Relaxed structures: I41/a BaWO4(001) on Pnma Sb2S3(100)

4 cells of BaWO4(001) on 3 of Sb2S3(100), with [010] along [001]; the film is strained by +2.7% and +0.0% in the plane and −1.3% along its normal. The learned potential PET-MAD placed the film on the substrate, for up to three pairs of terminations. DFT then relaxed up to 6 Å on each side of the interface, with the rest of the substrate held and the rest of the film rigid, and the same atoms of each slab alone.

The strained slab of I41/a BaWO4(001) alone (24 Ba, 96 O and 24 W atoms), relaxed in r2SCAN+rVV10:
144
Lattice="0 11.2201 0 -11.5166 0 0 0 0 30.72" pbc="T T F"
O -6.576 0.509 6.702
O -0.817 0.504 6.701
O -8.989 4.502 6.703
O -3.231 4.505 6.702
O -6.579 6.118 6.701
O -0.82 6.121 6.702
O -8.987 10.113 6.702
O -3.228 10.109 6.703
Ba -10.656 2.499 7.621
Ba -4.897 2.501 7.621
Ba -10.655 8.111 7.621
Ba -4.897 8.109 7.621
W -7.781 5.306 7.708
W -2.022 5.308 7.708
W -7.779 10.917 7.708
W -2.021 10.915 7.708
O -6.94 4.011 8.644
O -1.181 4.01 8.642
O -6.939 9.621 8.644
O -1.181 9.621 8.646
O -8.616 0.987 8.655
O -2.858 0.987 8.652
O -8.617 6.597 8.655
O -2.859 6.596 8.656
O -11.397 0.983 9.729
O -5.639 0.983 9.729
O -9.914 4.018 9.73
O -4.155 4.018 9.731
O -11.398 6.593 9.729
O -5.64 6.593 9.729
O -9.913 9.628 9.731
O -4.155 9.629 9.73
Ba -7.775 2.503 10.721
Ba -2.017 2.502 10.721
W -10.654 5.307 10.724
W -4.895 5.307 10.725
Ba -7.775 8.113 10.721
Ba -2.017 8.113 10.722
W -10.654 10.917 10.725
W -4.896 10.917 10.725
O -9.35 0.424 11.711
O -3.591 0.424 11.711
O -6.2 4.581 11.711
O -0.442 4.581 11.711
O -9.35 6.034 11.711
O -3.591 6.034 11.711
O -6.2 10.191 11.711
O -0.442 10.191 11.711
O -6.2 1.777 12.81
O -0.442 1.777 12.81
O -9.35 3.23 12.81
O -3.591 3.23 12.81
O -6.2 7.387 12.81
O -0.442 7.387 12.81
O -9.35 8.84 12.81
O -3.591 8.84 12.81
W -10.654 2.503 13.797
W -4.896 2.503 13.797
Ba -7.774 5.308 13.81
Ba -2.016 5.308 13.81
W -10.654 8.113 13.797
W -4.896 8.113 13.797
Ba -7.774 10.918 13.81
Ba -2.016 10.918 13.81
O -9.925 1.212 14.797
O -4.167 1.212 14.797
O -11.382 3.794 14.797
O -5.624 3.794 14.797
O -9.925 6.823 14.797
O -4.167 6.823 14.797
O -11.382 9.404 14.797
O -5.624 9.404 14.797
O -7.046 1.212 15.924
O -1.287 1.212 15.924
O -8.503 3.794 15.924
O -2.745 3.794 15.924
O -7.046 6.823 15.924
O -1.287 6.823 15.924
O -8.503 9.404 15.924
O -2.745 9.404 15.924
W -7.775 2.503 16.924
W -2.017 2.503 16.924
Ba -10.654 5.308 16.91
Ba -4.895 5.308 16.91
W -7.775 8.113 16.924
W -2.017 8.113 16.924
Ba -10.654 10.918 16.91
Ba -4.895 10.918 16.91
O -9.079 1.776 17.91
O -3.321 1.776 17.91
O -6.47 3.229 17.91
O -0.712 3.229 17.91
O -9.079 7.386 17.91
O -3.321 7.386 17.91
O -6.47 8.839 17.91
O -0.712 8.839 17.91
O -6.471 0.424 19.01
O -0.712 0.424 19.01
O -9.079 4.582 19.01
O -3.321 4.582 19.01
O -6.471 6.035 19.01
O -0.712 6.035 19.01
O -9.079 10.192 19.01
O -3.321 10.192 19.01
Ba -10.653 2.503 20.012
Ba -4.894 2.503 20.012
W -7.774 5.307 19.994
W -2.016 5.307 19.994
Ba -10.653 8.113 20.012
Ba -4.894 8.113 20.012
W -7.774 10.917 19.994
W -2.016 10.917 19.994
O -8.514 0.987 20.984
O -2.755 0.987 20.984
O -7.035 4.015 20.982
O -1.276 4.015 20.982
O -8.514 6.597 20.984
O -2.755 6.597 20.984
O -7.035 9.625 20.982
O -1.276 9.625 20.982
O -11.489 0.991 22.095
O -5.731 0.991 22.095
O -9.821 4.005 22.105
O -4.063 4.005 22.105
O -11.489 6.601 22.095
O -5.731 6.601 22.095
O -9.821 9.616 22.105
O -4.063 9.616 22.105
W -10.657 5.306 23.037
W -4.899 5.306 23.037
W -10.657 10.915 23.037
W -4.899 10.915 23.037
Ba -7.774 2.502 23.105
Ba -2.016 2.502 23.105
Ba -7.774 8.111 23.105
Ba -2.016 8.111 23.105
O -9.447 0.512 24.032
O -3.689 0.512 24.032
O -6.118 4.499 24.031
O -0.359 4.499 24.031
O -9.447 6.122 24.032
O -3.689 6.122 24.032
O -6.118 10.109 24.031
O -0.359 10.109 24.031
